Relaxed structures: R3m BaTiO3(11-20) on P21/m TiS3(001)

3 cells of BaTiO3(11-20) on 4 of TiS3(001), with [2-201] along [010]; the film is strained by +1.6% and −1.8% in the plane and +0.2% along its normal. The learned potential PET-MAD placed the film on the substrate, for up to three pairs of terminations. DFT then relaxed up to 6 Å on each side of the interface, with the rest of the substrate held and the rest of the film rigid, and the same atoms of each slab alone.

The interface (21 Ba, 63 O, 72 S and 45 Ti atoms), relaxed in r2SCAN+rVV10:
201
Lattice="6.8057 0 0 0 9.9758 0 0 0 60.48" pbc="T T F"
S 0.845 1.92 7.779
S 4.248 1.92 7.779
S 0.856 4.876 7.775
S 4.258 4.876 7.775
S 0.845 6.908 7.779
S 4.248 6.908 7.779
S 0.856 9.864 7.775
S 4.258 9.864 7.775
Ti 2.552 0.905 9.275
Ti 5.955 0.905 9.275
Ti 2.552 5.892 9.275
Ti 5.955 5.892 9.275
S 2.553 3.399 10.176
S 5.955 3.399 10.176
S 2.553 8.387 10.176
S 5.955 8.387 10.176
S 0.852 0.9 11.039
S 4.254 0.9 11.039
S 0.852 5.888 11.039
S 4.254 5.888 11.039
Ti 0.851 3.394 11.935
Ti 4.253 3.394 11.935
Ti 0.851 8.382 11.935
Ti 4.253 8.382 11.935
S 2.552 2.369 13.424
S 5.955 2.369 13.424
S 2.552 7.357 13.424
S 5.955 7.357 13.424
S 2.552 4.398 13.451
S 5.955 4.398 13.451
S 2.552 9.386 13.451
S 5.955 9.386 13.451
S 0.851 1.03 16.485
S 4.253 1.03 16.485
S 0.851 3.06 16.513
S 4.253 3.06 16.513
S 0.851 6.018 16.485
S 4.253 6.018 16.485
S 0.851 8.047 16.513
S 4.253 8.047 16.513
Ti 2.552 2.034 18.002
Ti 5.955 2.034 18.002
Ti 2.552 7.022 18.002
Ti 5.955 7.022 18.002
S 2.552 4.532 18.899
S 5.955 4.532 18.899
S 2.552 9.519 18.899
S 5.955 9.519 18.899
S 0.851 2.034 19.774
S 4.253 2.034 19.774
S 0.851 7.022 19.774
S 4.253 7.022 19.774
Ti 0.851 4.531 20.672
Ti 4.253 4.531 20.672
Ti 0.851 9.519 20.672
Ti 4.253 9.519 20.672
S 2.552 0.547 22.188
S 5.955 0.547 22.188
S 2.552 3.506 22.161
S 5.955 3.506 22.161
S 2.552 5.535 22.188
S 5.955 5.535 22.188
S 2.552 8.494 22.161
S 5.955 8.494 22.161
S 0.851 2.167 25.222
S 4.253 2.167 25.222
S 0.851 4.196 25.249
S 4.253 4.196 25.249
S 0.851 7.155 25.222
S 4.253 7.155 25.222
S 0.851 9.184 25.249
S 4.253 9.184 25.249
Ti 2.552 3.171 26.738
Ti 5.955 3.171 26.738
Ti 2.552 8.159 26.738
Ti 5.955 8.159 26.738
S 2.551 0.677 27.65
S 5.958 0.684 27.642
S 2.559 5.645 27.611
S 5.953 5.689 27.62
S 0.856 3.166 28.509
S 4.25 3.17 28.509
S 0.847 8.164 28.507
S 4.258 8.161 28.507
Ti 0.843 0.676 29.425
Ti 4.261 0.688 29.417
Ti 0.863 5.67 29.375
Ti 4.248 5.663 29.39
S 2.532 6.744 30.748
S 5.989 4.588 30.762
S 2.555 1.731 30.916
S 5.946 9.596 30.876
S 5.958 1.652 30.965
S 2.567 4.727 30.996
S 5.942 6.615 31.011
S 2.562 9.664 30.953
O 5.201 3.743 33.449
O 0.715 0.432 33.465
O 2.995 7.077 33.483
Ba 0.655 2.928 34.421
Ba 5.215 6.254 34.483
Ba 2.944 9.58 34.465
O 5.132 1.163 34.622
O 2.842 4.505 34.647
O 0.596 7.823 34.632
Ti 4.183 3.116 34.716
Ti 1.94 6.436 34.727
Ti 6.479 9.76 34.709
O 2.832 1.988 35.923
O 0.57 5.316 35.936
O 5.111 8.637 35.939
O 0.615 0.384 36.128
O 5.153 3.713 36.117
O 2.884 7.037 36.14
Ti 1.823 1.424 37.41
O 0.68 2.878 37.407
Ti 6.366 4.744 37.415
O 5.221 6.2 37.415
Ti 4.097 8.074 37.418
O 2.953 9.53 37.413
Ba 5.197 1.317 37.458
Ba 2.929 4.642 37.467
Ba 0.661 7.97 37.466
O 2.931 2.085 38.798
O 0.665 5.407 38.804
O 5.202 8.735 38.807
O 0.659 0.41 38.882
O 5.197 3.731 38.881
O 2.929 7.06 38.886
O 5.239 1.229 40.265
Ba 0.678 3 40.263
Ti 4.09 3.077 40.261
O 2.97 4.554 40.265
Ba 5.215 6.326 40.263
Ti 1.821 6.402 40.261
O 0.702 7.879 40.265
Ba 2.947 9.651 40.263
Ti 6.358 9.727 40.261
O 0.653 0.421 41.672
O 2.923 2.08 41.694
O 5.191 3.746 41.672
O 0.655 5.406 41.694
O 2.922 7.071 41.672
O 5.192 8.731 41.694
Ba 5.215 1.338 43.097
Ti 1.821 1.414 43.095
O 0.702 2.891 43.099
Ba 2.947 4.663 43.097
Ti 6.358 4.739 43.095
O 5.239 6.217 43.099
Ba 0.678 7.988 43.097
Ti 4.09 8.065 43.095
O 2.97 9.542 43.099
O 0.655 0.418 44.528
O 2.922 2.083 44.506
O 5.192 3.743 44.528
O 0.653 5.409 44.506
O 2.923 7.068 44.528
O 5.191 8.734 44.506
O 5.239 1.229 45.932
Ba 0.678 3 45.931
Ti 4.09 3.077 45.929
O 2.97 4.554 45.932
Ba 5.215 6.326 45.931
Ti 1.821 6.402 45.929
O 0.702 7.879 45.932
Ba 2.947 9.651 45.931
Ti 6.358 9.727 45.929
O 0.653 0.421 47.34
O 5.191 3.746 47.34
O 2.922 7.071 47.34
O 2.923 2.08 47.362
O 0.655 5.406 47.362
O 5.192 8.731 47.362
Ba 5.202 1.335 48.729
Ba 2.933 4.66 48.729
Ba 0.664 7.985 48.729
Ti 1.83 1.435 48.783
O 0.692 2.893 48.78
Ti 6.367 4.76 48.783
O 5.23 6.219 48.78
Ti 4.099 8.085 48.783
O 2.961 9.544 48.78
O 0.632 0.406 50.085
O 5.169 3.731 50.085
O 2.901 7.057 50.085
O 2.847 2.004 50.253
O 0.579 5.329 50.253
O 5.116 8.655 50.253
Ti 4.208 3.136 51.496
Ti 1.94 6.462 51.496
Ti 6.477 9.787 51.496
O 5.123 1.175 51.578
O 2.854 4.501 51.578
O 0.586 7.826 51.578
Ba 0.672 2.947 51.731
Ba 5.209 6.273 51.731
Ba 2.941 9.598 51.731
O 0.697 0.426 52.762
O 5.234 3.752 52.762
O 2.966 7.077 52.762

The strained slab of R3m BaTiO3(11-20) alone (21 Ba, 63 O and 21 Ti atoms), relaxed in r2SCAN+rVV10:
105
Lattice="6.8057 0 0 0 9.9758 0 0 0 33.6" pbc="T T F"
O 0.7 0.417 7.148
O 5.24 3.744 7.149
O 2.97 7.069 7.149
Ba 0.665 2.918 8.179
Ba 5.202 6.243 8.178
Ba 2.932 9.568 8.178
O 5.121 1.163 8.33
O 2.853 4.488 8.33
O 0.585 7.813 8.331
Ti 4.211 3.108 8.401
Ti 1.942 6.433 8.401
Ti 6.478 9.759 8.401
O 2.839 1.982 9.639
O 0.571 5.307 9.639
O 5.107 8.633 9.638
O 0.621 0.383 9.819
O 5.159 3.707 9.82
O 2.89 7.032 9.82
Ti 1.83 1.413 11.116
O 0.682 2.869 11.113
Ti 6.367 4.738 11.116
O 5.219 6.195 11.113
Ti 4.098 8.063 11.116
O 2.95 9.52 11.113
Ba 5.199 1.309 11.16
Ba 2.93 4.633 11.16
Ba 0.661 7.959 11.16
O 2.933 2.074 12.507
O 0.664 5.399 12.506
O 5.201 8.725 12.506
O 0.658 0.398 12.583
O 5.195 3.724 12.583
O 2.927 7.049 12.583
O 5.237 1.218 13.965
Ba 0.677 2.99 13.963
Ti 4.088 3.066 13.962
O 2.969 4.543 13.965
Ba 5.214 6.315 13.963
Ti 1.82 6.391 13.962
O 0.7 7.868 13.965
Ba 2.946 9.64 13.963
Ti 6.357 9.717 13.962
O 0.652 0.41 15.373
O 2.922 2.07 15.395
O 5.189 3.735 15.373
O 0.653 5.395 15.395
O 2.921 7.061 15.373
O 5.19 8.72 15.395
Ba 5.214 1.327 16.797
Ti 1.82 1.403 16.796
O 0.7 2.881 16.799
Ba 2.946 4.652 16.797
Ti 6.357 4.729 16.796
O 5.237 6.206 16.799
Ba 0.677 7.978 16.797
Ti 4.088 8.054 16.796
O 2.969 9.531 16.799
O 0.653 0.407 18.229
O 2.921 2.073 18.207
O 5.19 3.732 18.229
O 0.652 5.398 18.207
O 2.922 7.058 18.229
O 5.189 8.723 18.207
O 5.237 1.218 19.633
Ba 0.677 2.99 19.631
Ti 4.088 3.066 19.63
O 2.969 4.543 19.633
Ba 5.214 6.315 19.631
Ti 1.82 6.391 19.63
O 0.7 7.868 19.633
Ba 2.946 9.64 19.631
Ti 6.357 9.717 19.63
O 0.652 0.41 21.041
O 5.189 3.735 21.041
O 2.921 7.061 21.041
O 2.922 2.07 21.063
O 0.653 5.395 21.063
O 5.19 8.72 21.063
Ba 5.2 1.324 22.43
Ba 2.932 4.649 22.43
Ba 0.663 7.974 22.43
Ti 1.829 1.424 22.483
O 0.691 2.883 22.48
Ti 6.366 4.749 22.483
O 5.228 6.208 22.48
Ti 4.098 8.074 22.483
O 2.96 9.533 22.48
O 0.631 0.395 23.786
O 5.168 3.72 23.786
O 2.899 7.046 23.786
O 2.846 1.993 23.953
O 0.577 5.319 23.953
O 5.114 8.644 23.953
Ti 4.207 3.126 25.196
Ti 1.938 6.451 25.196
Ti 6.476 9.776 25.196
O 5.122 1.165 25.279
O 2.853 4.49 25.279
O 0.584 7.815 25.279
Ba 0.671 2.937 25.432
Ba 5.208 6.262 25.432
Ba 2.939 9.587 25.432
O 0.696 0.416 26.463
O 5.233 3.741 26.463
O 2.964 7.066 26.463
